Relaxed crystal structures

KAl(CO3)(OH)2 (Cmcm), relaxed in HSE06:
{"group": "Cmcm", "cell": {"a": 6.499, "b": 11.798, "c": 5.655}, "sites": [["K", "4c", 0, 0.3459, 0.25], ["Al", "4a", 0, 0, 0], ["H", "8g", 0.2205, 0.5804, 0.25], ["C", "4c", 0, 0.7858, 0.25], ["O", "4c", 0, 0.6786, 0.25], ["O", "8f", 0, 0.1602, 0.5521], ["O", "8g", 0.1926, 0.0136, 0.25]]}

NaAl(CO3)(OH)2 (Imma), relaxed in HSE06:
{"group": "Imma", "cell": {"a": 6.82, "b": 5.586, "c": 10.336}, "sites": [["Na", "4d", 0.25, 0.25, 0.75], ["Al", "4a", 0, 0, 0], ["C", "4e", 0, 0.25, 0.2489], ["O", "4e", 0, 0.25, 0.3698], ["O", "8h", 0, 0.0494, 0.1858], ["O", "8i", 0.18, 0.25, 0.9749], ["H", "8i", 0.2968, 0.25, 0.0297]]}

NaAlO(CO3) (P-6), relaxed in HSE06:
{"group": "P-6", "cell": {"a": 4.899, "c": 3.493}, "sites": [["Al", "1a", 0, 0, 0], ["O", "1b", 0, 0, 0.5], ["C", "1c", "1/3", "2/3", 0], ["Na", "1f", "2/3", "1/3", 0.5], ["O", "3j", 0.0572, 0.4256, 0]]}

Al(CO3)(OH)·H2O (Pc), relaxed in HSE06:
{"group": "Pc", "cell": {"a": 4.854, "b": 5.415, "c": 6.999, "beta": 107.84}, "sites": [["Al", "2a", 0, -0.0125, 0], ["C", "2a", 0.4252, 0.7739, 0.8396], ["O", "2a", 0.2884, 0.7754, 0.9666], ["O", "2a", 0.3041, 0.7989, 0.6507], ["O", "2a", 0.7016, 0.7359, 0.8989], ["O", "2a", 0.7101, 0.7636, 0.486], ["O", "2a", -0.0091, 0.1254, 0.7513], ["H", "2a", -0.1486, 0.2562, 0.7188], ["H", "2a", 0.5575, 0.7756, 0.5535], ["H", "2a", 0.7424, 0.5888, 0.4672]]}

Al(CO3)(OH)·H2O (Cc), relaxed in HSE06:
{"group": "Cc", "cell": {"a": 4.908, "b": 10.936, "c": 6.961, "beta": 106.72}, "sites": [["Al", "4a", 0, 0.9983, 0], ["C", "4a", 0.4231, 0.8934, 0.8367], ["O", "4a", 0.2748, 0.8853, 0.9606], ["O", "4a", 0.3043, 0.8989, 0.6463], ["O", "4a", 0.6916, 0.8885, 0.8986], ["O", "4a", 0.7269, 0.8713, 0.4951], ["O", "4a", 0.9982, 0.064, 0.7508], ["H", "4a", 0.8567, 0.1272, 0.7176], ["H", "4a", 0.5632, 0.8836, 0.55], ["H", "4a", 0.78, 0.7859, 0.5175]]}

NaAl(CO3)2 (R32), relaxed in HSE06:
{"group": "R32", "cell": {"a": 4.694, "c": 16.231}, "sites": [["Al", "3a", 0, 0, 0], ["Na", "3b", 0, 0, 0.5], ["C", "6c", 0, 0, 0.2635], ["O", "18f", 0.1162, 0.3625, 0.9282]]}

Al(CO3)(OH) (Cc), relaxed in HSE06:
{"group": "Cc", "cell": {"a": 4.987, "b": 8.221, "c": 7.255, "beta": 85.23}, "sites": [["Al", "4a", 0, 0.0084, 0], ["C", "4a", 0.0041, 0.3505, -0.002], ["O", "4a", 0.9045, 0.2152, 0.9496], ["O", "4a", 0.8664, 0.4791, -0.0078], ["O", "4a", 0.2401, 0.3554, 0.0535], ["O", "4a", 0.011, 0.0577, 0.2515], ["H", "4a", 0.1258, 0.1526, 0.2503]]}

Al(CO3)(OH) (P21), relaxed in HSE06:
{"group": "P2_1", "cell": {"a": 4.972, "b": 7.183, "c": 4.915, "beta": 121.91}, "sites": [["Al", "2a", 1.001, 0, 0.0052], ["C", "2a", 0.3374, 0.9999, 0.6834], ["O", "2a", 0.1024, 0.951, 0.4122], ["O", "2a", 0.326, 0.9909, 0.9333], ["O", "2a", 0.5912, 0.0589, 0.7017], ["O", "2a", 0.1034, 0.2514, 0.1116], ["H", "2a", 0.3042, 0.2475, 0.3115]]}

Al(CO3)(OH) (Cc), relaxed in HSE06:
{"group": "Cc", "cell": {"a": 7.503, "b": 6.854, "c": 6.736, "beta": 116.81}, "sites": [["Al", "4a", 0, -0.0029, 0], ["C", "4a", 0.1263, 0.6846, 0.3169], ["O", "4a", 0.0945, 0.7583, 0.1316], ["O", "4a", 0.0497, 0.754, 0.4365], ["O", "4a", 0.235, 0.5313, 0.3852], ["O", "4a", 0.0608, 0.0942, 0.2796], ["H", "4a", 0.097, 0.2303, 0.2971]]}

Al(CO3)(OH) (Cc), relaxed in HSE06:
{"group": "Cc", "cell": {"a": 4.897, "b": 10.551, "c": 5.948, "beta": 106.97}, "sites": [["Al", "4a", 0, 0.9382, 0], ["C", "4a", 0.4086, 0.8865, 0.8068], ["O", "4a", 0.2156, 0.8329, 0.8836], ["O", "4a", 0.3427, 0.9779, 0.6631], ["O", "4a", 0.6639, 0.8461, 0.8769], ["O", "4a", 0.913, 0.0633, 0.7786], ["H", "4a", 0.7555, 0.1185, 0.7756]]}
